Relaxed structures from a DFT study of interstitial H in amorphous In2O3

They can include metastable forms and reference structures, such as a clean host or a free molecule. Learned potentials proposed many of the starting structures, and made any amorphous part.

A periodic cell (HIn72O108, charge +1), relaxed in r2SCAN:
181
Lattice="13.4333 0 0 0 13.4333 0 0 0 13.4333" pbc="T T T"
O 8.467 11.874 0.04
In 13.059 8.073 0.082
In 2.104 10.821 0.105
O 11.998 0.359 0.189
O 6.823 3.09 0.276
O 5.639 7.498 0.281
O 1.104 4.046 0.365
In 7.566 1.178 0.474
In 9.936 10.307 0.62
O 4.02 4.733 0.656
In 12.532 4.816 0.833
In 12.715 11.817 0.9
O 3.107 12.411 0.98
O 11.187 8.49 1.086
O 0.551 9.712 1.095
In 2.735 2.927 1.33
In 8.119 4.362 1.285
In 7.326 8.473 1.375
O 3.488 9.661 1.423
O 6.087 10.249 1.363
O 5.982 13.414 1.362
O 1.132 1.422 1.452
O 8.471 6.597 1.526
In 10.587 1.173 1.641
O 12.093 2.854 1.672
In 4.985 6.252 1.916
O 0.042 6.543 1.916
In 7.478 11.863 1.922
O 10.879 5.336 2.024
In 1.992 8.326 1.993
O 8.663 0.287 2.244
O 8.585 10.02 2.265
O 11.024 11.433 2.277
O 9.244 2.94 2.419
O 6.601 5.01 2.649
O 0.366 12.215 2.644
In 2.134 13.295 2.635
O 3.576 1.532 2.724
O 3.104 6.686 2.71
In 11.379 7.202 2.687
In 4.645 10.599 2.946
O 1.802 3.615 3.124
In 0.013 2.161 3.202
O 6.333 7.688 3.157
In 1.349 5.631 3.345
In 5.279 0.484 3.382
O 6.488 2.185 3.374
O 11.662 0.861 3.458
In 10.793 3.852 3.554
In 8.082 6.48 3.701
In 10.043 10.02 3.742
O 6.271 11.936 3.693
O 3.596 12.264 3.848
In 8.374 1.568 3.976
O 9.746 7.884 4.003
O 1.487 8.851 3.97
In 12.225 12.37 4.009
O 12.723 3.797 4.351
O 1.295 1.023 4.504
In 6.098 3.994 4.456
O 12.368 7.123 4.475
In 3.029 2.528 4.558
O 9.564 5.213 4.67
O 4.625 9.463 4.708
O 11.855 10.449 4.72
O 4.144 4.354 4.868
O 9.936 2.512 5.107
In 13.127 8.932 5.051
O 8.85 10.744 5.217
O 1.453 5.766 5.339
In 5.776 7.786 5.271
O 4.533 1.21 5.382
O 6.807 5.882 5.36
O 7.872 0.264 5.513
In 2.785 8.915 5.58
In 7.106 11.76 5.647
In 10.734 6.723 5.768
O 7.216 3.012 5.916
In 3.664 12.409 5.971
O 12.325 13.067 6.105
In 0.238 4.208 6.238
O 2.197 3.151 6.407
In 8.843 4.06 6.432
In 11.04 1.441 6.468
In 3.177 5.325 6.467
O 7.359 8.307 6.505
O 2.472 10.749 6.537
In 0.657 0.703 6.578
O 3.966 7.396 6.562
In 6.381 1.201 6.697
O 0.816 8.593 6.74
O 10.924 8.518 6.806
O 5.532 12.579 6.803
O 12.244 5.619 6.874
In 9.051 9.586 6.928
O 12.875 2.373 7.073
O 2.524 0.164 7.223
O 9.515 5.848 7.338
O 7.473 10.918 7.621
In 3.312 1.975 7.737
O 10.144 3.075 7.828
O 1.437 5.358 7.847
O 10.365 0.21 8.042
In 7.696 6.81 7.95
In 0.269 7.018 7.995
O 5.269 2.372 8.08
O 10.262 10.874 8.25
In 1.45 10.101 8.271
In 11.938 12.185 8.344
O 7.648 0.758 8.493
In 11.123 4.898 8.505
O 3.95 5.275 8.531
O 0.113 0.218 8.717
O 7.39 4.862 8.728
H 5.584 12.564 8.652
In 4.003 7.599 8.848
In 8.714 12.201 8.803
O 8.822 8.406 8.876
In 11.083 8.797 8.912
O 12.837 10.233 8.886
O 6.096 7.557 9.137
O 1.919 8.149 9.1
In 6.429 9.713 9.078
O 4.38 9.822 9.061
In 9.472 1.678 9.309
O 2.087 2.562 9.32
In 5.506 4.147 9.294
O 12.088 6.896 9.316
O 12.965 4.136 9.504
In 13.086 2.094 9.564
O 5.544 12.65 9.635
In 2.045 4.696 9.698
O 1.945 11.386 9.768
In 6.517 1.188 10.197
O 7.887 10.755 10.254
O 10.375 4.802 10.465
In 3.914 11.413 10.465
O 12.123 12.403 10.527
O 11.173 1.698 10.628
O 5.042 2.537 10.692
O 8.278 2.737 10.683
O 8.967 13.193 10.693
In 8.234 4.882 10.751
In 0.916 12.875 10.764
O 10.702 9.172 10.919
O 3.833 7.069 10.968
In 8.622 8.895 11.031
In 12.435 5.519 11.058
O 1.081 6.002 11.098
In 2.903 1.958 11.208
In 12.381 10.442 11.204
O 6.098 4.995 11.273
In 2.021 8.138 11.277
O 0.72 1.486 11.427
O 3.114 13.297 11.364
O 3.092 4.097 11.459
O 8.239 6.847 11.467
In 5.912 7.066 11.489
O 6.333 9.087 11.482
O 0.095 8.823 11.645
In 7.28 11.982 11.797
In 10.707 13.268 11.912
In 10.233 3.104 11.983
O 3.142 9.861 11.98
O 6.496 0.497 12.172
O 5.23 11.537 12.239
O 12.202 3.694 12.464
O 0.533 11.756 12.547
In 5.151 3.605 12.595
In 2.338 5.478 12.846
O 11.26 11.272 12.842
O 9.177 4.695 12.928
O 11.82 6.426 12.854
In 4.96 9.574 13.097
O 9.579 1.443 13.176
O 3.814 1.972 13.191
In 9.703 6.797 13.201
O 8.771 8.78 13.182
In 4.515 13.354 13.18
In 13.319 2.031 13.297
O 1.826 7.425 13.397

A periodic cell (HIn72O108, charge +1), relaxed in HSE06:
181
Lattice="13.4333 0 0 0 13.4333 0 0 0 13.4333" pbc="T T T"
O 8.441 11.836 0.004
In 13.077 8.076 0.135
In 2.119 10.822 0.112
O 12.011 0.371 0.171
In 7.587 1.146 0.346
O 6.825 3.057 0.301
O 5.642 7.475 0.335
O 1.107 4.041 0.365
In 9.959 10.298 0.614
O 4.021 4.716 0.656
In 12.531 4.815 0.841
In 12.721 11.849 0.896
O 3.11 12.425 0.963
O 0.62 9.691 1.117
O 11.269 8.553 1.186
O 6.003 0.017 1.302
In 2.735 2.921 1.325
In 8.118 4.33 1.299
O 1.141 1.427 1.448
In 7.343 8.467 1.363
O 3.517 9.682 1.433
O 6.098 10.249 1.386
O 8.473 6.57 1.521
In 10.598 1.189 1.611
O 12.119 2.849 1.653
In 5.011 6.231 1.922
O 0.054 6.506 1.94
In 7.48 11.87 1.88
In 2.05 8.329 1.991
O 10.906 5.319 2.063
O 8.669 0.288 2.191
O 8.603 10.031 2.234
O 11.035 11.447 2.275
O 9.275 2.938 2.425
O 0.365 12.238 2.637
In 2.144 13.3 2.623
O 3.583 1.54 2.725
O 6.615 4.999 2.685
O 3.136 6.681 2.697
In 11.388 7.182 2.703
In 4.665 10.617 2.956
O 1.821 3.614 3.12
In 0.012 2.15 3.191
O 6.379 7.697 3.175
In 5.3 0.531 3.343
In 1.405 5.625 3.327
O 11.655 0.857 3.414
O 6.523 2.206 3.477
In 10.796 3.843 3.579
In 8.1 6.477 3.684
In 10.064 10 3.706
O 6.285 11.999 3.653
O 3.597 12.265 3.837
In 8.416 1.532 3.917
O 9.742 7.874 4.004
O 1.539 8.824 3.98
In 12.212 12.374 3.988
O 12.705 3.739 4.371
O 1.298 1.04 4.491
In 6.12 4.032 4.52
O 12.345 7.157 4.501
In 3.036 2.54 4.561
O 9.57 5.203 4.687
O 4.627 9.462 4.693
O 11.87 10.436 4.69
O 4.164 4.362 4.901
In 13.172 8.942 5.002
O 9.911 2.491 5.126
O 8.799 10.665 5.149
O 1.449 5.73 5.319
In 5.784 7.815 5.279
O 4.539 1.228 5.364
O 6.852 5.97 5.385
O 7.891 0.314 5.51
In 2.807 8.932 5.605
In 7.145 11.819 5.592
In 10.731 6.715 5.784
In 3.658 12.427 5.947
O 7.137 3.116 6.071
O 12.301 13.095 6.072
In 0.228 4.209 6.23
O 2.208 3.167 6.41
In 8.872 4.034 6.436
In 11.032 1.452 6.504
In 3.161 5.334 6.475
In 0.629 0.706 6.552
O 3.955 7.399 6.571
O 2.497 10.749 6.562
In 6.369 1.225 6.667
O 7.137 8.438 6.742
O 0.793 8.608 6.737
O 5.537 12.585 6.734
O 10.834 8.498 6.829
O 12.224 5.603 6.886
In 9.047 9.612 6.903
O 12.875 2.376 7.068
O 2.502 0.185 7.164
O 9.486 5.838 7.348
O 7.536 11.014 7.545
In 3.278 1.974 7.74
O 1.423 5.379 7.848
O 10.137 3.07 7.857
In 7.681 6.786 7.987
In 0.268 7.036 7.998
O 10.363 0.218 8.065
O 5.242 2.271 8.159
O 10.271 10.884 8.231
In 1.428 10.104 8.272
In 11.936 12.199 8.381
O 7.632 0.748 8.527
In 11.121 4.894 8.521
O 3.935 5.25 8.536
H 5.462 12.527 8.521
O 0.104 0.219 8.706
O 7.359 4.862 8.782
In 6.497 9.629 8.793
In 8.729 12.191 8.822
In 4.009 7.599 8.88
O 8.762 8.437 8.871
In 11.052 8.813 8.908
O 12.828 10.239 8.888
O 4.466 9.78 9.046
O 1.924 8.17 9.11
O 6.092 7.506 9.221
In 9.433 1.661 9.345
O 2.08 2.558 9.328
In 5.486 4.151 9.326
O 12.096 6.934 9.305
O 12.961 4.127 9.526
O 5.378 12.652 9.495
In 13.083 2.083 9.577
In 2.004 4.686 9.693
O 1.965 11.372 9.77
In 6.28 1.09 10.056
O 7.762 10.725 10.178
In 3.932 11.344 10.447
O 10.4 4.873 10.478
O 12.172 12.384 10.546
O 11.184 1.688 10.619
O 5.03 2.564 10.719
O 8.397 2.791 10.74
O 9.024 13.114 10.703
In 8.232 4.884 10.767
In 0.947 12.857 10.784
O 10.642 9.232 10.883
O 3.819 7.084 10.983
In 8.558 8.905 11.041
In 12.426 5.546 11.067
O 1.064 6.007 11.096
In 2.882 1.971 11.223
In 12.361 10.42 11.211
O 6.09 4.999 11.315
In 2.002 8.132 11.293
O 3.128 13.313 11.341
O 0.717 1.471 11.432
O 3.053 4.099 11.448
O 8.258 6.84 11.46
In 5.897 7.069 11.505
O 0.083 8.829 11.692
O 6.392 9.048 11.658
In 7.278 11.946 11.759
In 10.752 13.275 11.893
In 10.246 3.115 11.962
O 3.147 9.842 11.999
O 6.493 0.468 12.056
O 5.221 11.531 12.209
O 12.2 3.709 12.469
In 5.164 3.596 12.62
O 0.554 11.76 12.573
In 2.331 5.464 12.841
O 11.808 6.449 12.884
O 11.278 11.274 12.854
O 9.179 4.675 12.955
In 4.967 9.58 13.128
In 4.51 13.348 13.147
O 9.601 1.436 13.157
O 3.816 1.972 13.186
In 9.677 6.753 13.174
O 8.84 8.742 13.195
In 13.325 2.047 13.297
O 1.827 7.399 13.406

A periodic cell (HIn72O108, charge +1), relaxed in r2SCAN:
181
Lattice="13.4333 0 0 0 13.4333 0 0 0 13.4333" pbc="T T T"
In 13.089 8.076 0.021
O 11.958 0.359 0.185
In 9.89 6.74 0.151
In 9.755 10.098 0.202
In 2.003 10.805 0.206
O 6.821 3.093 0.292
In 7.552 1.182 0.377
O 1.069 4.012 0.415
O 5.568 7.452 0.355
O 3.969 4.723 0.736
In 12.544 4.798 0.828
In 12.605 11.823 0.918
O 11.131 8.436 1.018
O 3.038 12.42 0.955
O 0.474 9.654 1.141
O 5.996 13.405 1.328
In 2.731 2.92 1.419
In 7.98 4.439 1.361
O 1.109 1.435 1.481
In 7.277 8.364 1.469
O 6.071 10.147 1.461
O 3.412 9.643 1.576
In 10.562 1.137 1.663
O 12.042 2.87 1.691
O 8.429 6.588 1.753
In 7.488 11.818 1.79
O 10.884 5.442 1.945
O 0.085 6.559 1.916
O 8.659 9.949 2.014
In 4.884 6.252 2.076
In 1.894 8.278 2.09
O 8.62 0.299 2.179
O 10.987 11.678 2.298
O 9.191 3.02 2.411
O 6.381 4.936 2.645
O 0.354 12.189 2.604
In 2.111 13.255 2.644
In 11.554 7.241 2.738
O 3.566 1.472 2.78
O 2.98 6.633 2.818
In 4.695 10.474 3.092
In 13.422 2.185 3.218
O 1.814 3.582 3.216
O 6.286 7.691 3.284
In 5.292 0.413 3.354
O 6.431 2.153 3.413
O 11.658 0.916 3.495
In 10.736 3.914 3.548
In 1.181 5.572 3.475
In 10.169 10.09 3.468
O 6.329 11.895 3.604
O 3.608 12.184 3.835
In 8.35 1.619 3.941
O 9.982 7.989 3.931
In 8.131 6.765 4.035
O 1.382 8.858 4.036
In 12.257 12.419 4.032
O 12.722 3.914 4.289
O 1.245 0.939 4.474
In 6.062 3.985 4.484
O 12.52 6.986 4.52
In 3.003 2.376 4.639
O 11.937 10.448 4.576
O 9.562 5.281 4.721
O 4.68 9.427 4.888
O 9.039 10.791 5.005
O 9.889 2.561 5.086
O 4.13 4.091 5.133
In 13.013 8.892 5.225
O 4.573 0.975 5.426
O 1.454 5.637 5.449
O 6.734 5.789 5.44
O 7.883 0.278 5.479
In 7.285 11.746 5.459
In 5.836 7.792 5.643
In 2.74 8.862 5.566
In 10.817 6.666 5.808
O 8.003 8.019 5.937
O 7.162 2.958 5.952
In 3.661 12.349 5.957
O 12.332 13.093 6.149
In 0.203 4.137 6.293
In 10.923 1.464 6.482
O 1.996 2.82 6.458
In 8.659 4.159 6.538
In 3.194 5.284 6.538
O 3.804 7.314 6.53
In 0.653 0.796 6.586
In 6.391 1.118 6.692
O 11.249 8.52 6.693
In 9.307 9.57 6.685
O 2.609 10.651 6.654
O 5.57 12.167 6.743
O 0.848 8.566 6.806
O 12.272 5.575 6.956
O 12.735 2.381 7.082
O 2.495 0.065 7.236
O 9.555 5.869 7.391
O 7.775 10.951 7.373
O 6.024 8.055 7.847
In 3.23 1.867 7.865
O 9.993 3.063 7.855
O 1.495 5.245 7.932
In 0.353 6.937 8
In 7.792 6.95 8.03
O 10.349 0.223 8.081
O 10.428 10.87 8.118
O 5.23 2.148 8.162
In 1.488 10.078 8.324
In 12.019 12.257 8.312
In 6 10.799 8.412
O 7.581 0.672 8.515
In 11.067 4.825 8.525
O 7.372 4.858 8.602
O 4.072 5.234 8.551
O 9.12 8.467 8.617
In 4.152 7.71 8.74
O 0.158 0.302 8.758
In 8.875 12.105 8.799
In 11.242 8.844 8.863
O 12.907 10.295 8.923
O 2.028 8.135 9.1
In 5.589 4.042 9.288
O 12.198 6.97 9.336
In 9.347 1.647 9.363
O 2.109 2.636 9.419
O 4.501 9.804 9.382
O 12.856 4.135 9.513
In 13.011 2.117 9.638
In 2.272 4.783 9.774
O 1.928 11.379 9.844
O 5.552 12.413 9.787
In 6.159 0.972 10.034
O 7.702 10.674 10.065
O 10.351 4.991 10.505
O 7.628 7.014 10.454
O 12.127 12.443 10.525
O 11.106 1.729 10.643
O 4.988 2.531 10.713
O 8.367 2.883 10.737
In 8.22 4.996 10.694
In 8.586 8.87 10.698
In 3.833 11.425 10.661
O 8.98 13.114 10.667
O 3.939 7.097 10.796
H 5.587 9.34 10.798
In 0.896 12.9 10.797
O 10.65 9.282 10.867
In 12.461 5.57 11.019
O 1.142 5.998 11.124
In 12.401 10.478 11.203
In 2.838 2.01 11.311
O 6.114 4.936 11.333
In 2.057 8.104 11.25
O 3.088 13.354 11.392
O 0.682 1.505 11.475
O 3.14 4.142 11.585
O 0.108 8.825 11.592
O 6.092 9.063 11.601
In 7.124 11.95 11.614
In 5.822 6.962 11.68
In 10.691 13.313 11.89
In 10.154 3.199 11.989
O 6.445 0.493 12.101
O 3.064 9.823 12.095
O 5.155 11.494 12.408
O 12.143 3.689 12.471
In 5.133 3.587 12.65
O 0.471 11.735 12.569
O 11.206 11.253 12.835
O 9.022 4.916 12.912
O 11.935 6.403 12.86
O 8.658 8.415 12.921
In 2.288 5.463 12.972
O 9.57 1.474 13.17
In 4.493 13.364 13.222
O 3.793 1.975 13.257
In 13.266 2.027 13.338
In 4.813 9.571 13.307
O 8.333 11.7 13.286
O 1.87 7.445 13.398

A periodic cell (HIn72O108, charge +1), relaxed in HSE06:
181
Lattice="13.4333 0 0 0 13.4333 0 0 0 13.4333" pbc="T T T"
In 13.111 8.062 0.032
O 11.949 0.372 0.167
In 9.906 6.754 0.162
In 2.004 10.801 0.204
In 7.557 1.181 0.349
O 6.833 3.089 0.286
O 5.588 7.467 0.338
In 9.787 10.145 0.295
O 1.075 4.004 0.408
O 3.964 4.715 0.714
In 12.557 4.795 0.831
In 12.599 11.857 0.896
O 3.024 12.421 0.948
O 11.165 8.407 1.038
O 0.521 9.62 1.143
In 7.989 4.442 1.347
O 5.997 13.428 1.328
In 2.731 2.899 1.404
In 7.301 8.376 1.45
O 1.109 1.431 1.472
O 6.069 10.156 1.466
In 10.556 1.192 1.628
O 3.428 9.654 1.581
O 12.058 2.865 1.674
O 8.435 6.577 1.734
In 7.463 11.828 1.794
O 10.913 5.432 1.96
In 4.93 6.262 2.038
O 0.11 6.523 1.953
In 1.923 8.29 2.094
O 8.64 9.965 2.051
O 8.629 0.312 2.162
O 10.996 11.564 2.261
O 9.203 3.032 2.415
O 6.368 4.903 2.611
O 0.34 12.203 2.584
In 2.111 13.246 2.641
O 3.564 1.462 2.785
O 3.035 6.652 2.777
In 11.567 7.223 2.753
In 4.708 10.466 3.105
In 13.409 2.159 3.204
O 1.822 3.564 3.193
O 6.316 7.693 3.223
In 5.294 0.426 3.364
O 11.643 0.874 3.433
In 1.308 5.563 3.424
O 6.44 2.152 3.476
In 10.144 10.071 3.517
In 10.732 3.924 3.554
O 6.326 11.912 3.612
O 3.599 12.167 3.838
In 8.363 1.596 3.906
O 9.965 7.98 3.911
In 8.122 6.793 4.032
O 1.386 8.817 4.049
In 12.243 12.4 4.005
O 12.679 3.828 4.306
O 1.24 0.943 4.457
In 6.051 4.011 4.478
In 2.998 2.374 4.634
O 12.47 7.015 4.554
O 11.93 10.451 4.59
O 9.561 5.287 4.722
O 4.663 9.365 4.861
O 9.008 10.788 5.037
O 9.87 2.535 5.095
O 4.12 4.087 5.132
In 13.009 8.896 5.225
O 4.577 0.971 5.43
O 1.453 5.598 5.404
O 6.685 5.837 5.364
O 7.84 0.316 5.478
In 7.278 11.782 5.479
In 2.73 8.861 5.58
In 5.821 7.778 5.671
In 10.798 6.677 5.831
O 7.123 3.056 6.01
O 7.986 8.021 5.954
In 3.643 12.345 5.951
O 12.318 13.11 6.123
In 0.18 4.142 6.256
O 1.993 2.823 6.444
In 10.938 1.461 6.494
In 8.744 4.112 6.483
In 3.175 5.276 6.537
In 0.636 0.8 6.566
O 3.764 7.31 6.553
In 6.391 1.205 6.685
O 11.201 8.532 6.698
In 9.262 9.574 6.721
O 2.591 10.644 6.656
O 5.537 12.097 6.713
O 0.819 8.567 6.815
O 12.254 5.564 6.96
O 12.741 2.383 7.06
O 2.474 0.08 7.196
O 9.537 5.834 7.388
O 7.769 10.995 7.406
In 3.21 1.869 7.845
O 10.012 3.052 7.857
O 1.474 5.253 7.912
O 6.006 7.962 7.851
In 0.35 6.94 8.003
O 10.343 0.224 8.083
In 7.796 6.928 8.052
O 10.422 10.878 8.129
O 5.197 2.14 8.173
In 1.474 10.087 8.327
In 12.011 12.263 8.321
In 5.99 10.859 8.42
O 7.567 0.71 8.524
In 11.068 4.814 8.532
O 4.031 5.172 8.547
O 9.1 8.459 8.63
O 0.136 0.305 8.749
O 7.346 4.89 8.68
In 4.14 7.734 8.746
In 11.237 8.849 8.844
In 8.888 12.104 8.829
O 12.902 10.309 8.912
O 2.029 8.165 9.11
In 5.572 4.052 9.305
O 12.21 6.986 9.329
In 9.345 1.648 9.368
O 2.11 2.609 9.417
O 4.538 9.816 9.382
O 12.847 4.119 9.529
In 13.017 2.107 9.652
In 2.239 4.749 9.749
O 1.943 11.393 9.835
O 5.533 12.426 9.791
In 6.144 0.966 10.03
O 7.72 10.689 10.105
O 10.361 5.011 10.498
O 7.66 7.03 10.529
O 12.147 12.43 10.532
O 11.115 1.727 10.636
O 5.012 2.535 10.722
O 8.418 2.907 10.742
In 8.219 5.005 10.72
In 8.61 8.883 10.721
In 3.833 11.418 10.669
O 9.001 13.126 10.667
O 3.952 7.121 10.782
O 10.668 9.278 10.828
H 5.594 9.353 10.807
In 0.899 12.887 10.806
In 12.461 5.583 11.01
O 1.144 5.987 11.097
In 12.389 10.463 11.203
In 2.851 2 11.303
In 2.06 8.097 11.256
O 6.107 4.95 11.361
O 3.092 13.352 11.397
O 0.689 1.489 11.476
O 3.124 4.123 11.559
O 0.124 8.843 11.62
O 6.081 9.074 11.613
In 7.131 11.944 11.644
In 5.824 6.977 11.672
In 10.712 13.327 11.869
In 10.174 3.212 11.977
O 6.458 0.48 12.091
O 3.07 9.821 12.106
O 5.153 11.502 12.41
O 12.149 3.685 12.478
O 0.474 11.733 12.582
In 5.138 3.588 12.656
O 11.204 11.254 12.823
O 9.051 4.926 12.919
In 2.287 5.437 12.946
O 11.958 6.396 12.865
O 8.716 8.464 12.957
O 9.57 1.493 13.16
O 3.802 1.97 13.25
In 4.489 13.359 13.231
In 13.274 2.03 13.331
In 4.819 9.582 13.314
O 8.325 11.704 13.316
O 1.869 7.409 13.384

A periodic cell (HIn72O108, charge +1), relaxed in r2SCAN:
181
Lattice="13.4333 0 0 0 13.4333 0 0 0 13.4333" pbc="T T T"
O 11.945 0.378 0.147
In 9.891 6.779 0.147
In 1.991 10.785 0.212
O 6.831 3.099 0.27
In 7.547 1.179 0.4
O 1.066 3.988 0.4
O 5.578 7.437 0.368
In 9.832 10.193 0.38
O 3.968 4.707 0.726
In 12.537 4.794 0.811
In 12.594 11.854 0.862
O 11.152 8.406 1.023
O 3.051 12.39 0.954
O 0.483 9.608 1.126
In 7.988 4.449 1.337
O 5.989 13.394 1.335
In 2.734 2.896 1.402
O 1.11 1.412 1.456
In 7.27 8.364 1.485
O 6.045 10.136 1.47
In 10.543 1.196 1.623
O 3.401 9.618 1.578
O 12.039 2.876 1.687
O 8.427 6.586 1.75
In 7.467 11.809 1.81
O 10.887 5.443 1.946
O 0.101 6.525 1.91
In 4.879 6.23 2.072
In 1.886 8.247 2.083
O 8.588 9.924 2.106
O 10.93 11.39 2.076
O 8.634 0.294 2.173
O 9.186 3.033 2.375
O 6.387 4.928 2.641
O 0.372 12.114 2.552
In 2.107 13.233 2.625
In 11.585 7.232 2.734
O 3.563 1.448 2.771
O 2.981 6.61 2.82
In 4.668 10.469 3.09
In 13.417 2.155 3.192
O 1.829 3.551 3.202
O 11.745 0.764 3.322
O 6.294 7.647 3.327
In 5.289 0.396 3.36
O 6.432 2.13 3.37
In 10.736 3.919 3.543
In 1.18 5.532 3.463
In 10.152 10.045 3.511
O 6.307 11.88 3.616
O 3.589 12.175 3.839
In 8.351 1.612 3.943
O 9.997 7.948 3.945
In 8.151 6.731 4.032
O 1.39 8.866 4.029
In 12.371 12.389 4.06
O 12.748 3.898 4.267
O 1.226 0.896 4.453
In 6.073 3.942 4.455
O 12.535 6.984 4.522
In 3.002 2.355 4.624
O 11.946 10.453 4.56
O 9.569 5.248 4.76
O 10.039 2.394 4.902
O 4.687 9.422 4.884
O 9.056 10.807 5.035
O 4.155 4.052 5.155
In 13.026 8.89 5.219
O 4.578 0.972 5.429
O 1.473 5.615 5.434
O 7.859 0.249 5.46
O 6.804 5.713 5.482
In 7.269 11.722 5.466
In 5.862 7.789 5.636
In 2.753 8.843 5.555
In 10.819 6.666 5.806
O 7.269 2.902 5.857
O 8.007 8.019 5.942
In 3.661 12.329 5.96
O 12.368 13.083 6.142
In 0.206 4.125 6.277
O 1.979 2.776 6.436
In 10.905 1.489 6.484
In 3.212 5.28 6.527
O 3.837 7.299 6.509
In 0.667 0.808 6.592
In 8.462 4.335 6.628
O 2.606 10.632 6.645
In 6.41 1.121 6.682
O 11.256 8.532 6.679
In 9.313 9.583 6.707
O 5.562 12.141 6.749
O 0.862 8.544 6.796
O 12.273 5.563 6.937
O 12.722 2.387 7.096
O 2.511 0.057 7.234
O 9.558 5.945 7.435
O 7.777 10.957 7.39
In 3.267 1.859 7.834
O 9.915 3.101 7.772
O 6.024 8.088 7.845
O 1.505 5.22 7.91
In 0.367 6.916 7.987
O 10.361 0.242 8.073
O 5.261 2.193 8.129
In 7.804 7.037 8.103
O 10.441 10.891 8.119
In 1.499 10.064 8.32
In 12.036 12.264 8.288
In 6.006 10.794 8.428
O 7.585 0.677 8.499
In 11.058 4.799 8.487
O 4.078 5.25 8.547
O 7.344 4.907 8.579
O 9.133 8.532 8.645
O 0.179 0.308 8.741
In 4.162 7.706 8.739
In 11.268 8.833 8.847
In 8.883 12.11 8.807
O 12.92 10.294 8.895
O 2.045 8.119 9.09
In 9.342 1.677 9.321
In 5.58 4.049 9.3
O 12.215 6.957 9.315
O 2.15 2.63 9.392
O 4.513 9.797 9.402
O 12.852 4.129 9.49
In 13.008 2.111 9.618
In 2.275 4.77 9.758
O 1.943 11.372 9.834
O 5.564 12.419 9.79
In 6.203 0.968 10.05
O 7.725 10.676 10.096
O 10.352 4.971 10.473
O 7.663 7.044 10.476
O 12.151 12.455 10.49
O 11.094 1.741 10.608
O 5.007 2.518 10.703
O 8.347 2.9 10.695
In 8.229 5.016 10.699
In 3.843 11.424 10.663
O 8.966 13.136 10.657
O 3.955 7.094 10.797
In 8.646 8.906 10.771
O 10.718 9.226 10.847
H 5.599 9.341 10.817
In 0.909 12.897 10.779
In 12.458 5.564 10.993
O 1.146 5.98 11.105
In 2.074 8.096 11.245
In 12.412 10.48 11.175
In 2.853 1.998 11.289
O 6.121 4.944 11.318
O 0.692 1.51 11.449
O 3.089 13.345 11.392
O 3.157 4.132 11.568
O 0.137 8.835 11.572
O 6.096 9.063 11.624
In 7.143 11.942 11.647
In 5.832 6.969 11.688
In 10.692 13.313 11.852
In 10.146 3.2 11.964
O 6.452 0.488 12.116
O 3.067 9.82 12.096
O 5.163 11.489 12.409
O 12.136 3.68 12.458
In 5.139 3.582 12.639
O 0.481 11.735 12.559
O 11.189 11.282 12.743
O 11.938 6.394 12.839
O 9.028 4.946 12.888
In 2.285 5.44 12.956
O 8.709 8.495 12.969
O 9.552 1.492 13.142
O 3.802 1.965 13.243
In 4.495 13.353 13.222
In 13.274 2.027 13.313
In 4.806 9.569 13.312
O 8.337 11.71 13.33
O 1.876 7.418 13.381
In 13.091 8.066 13.418
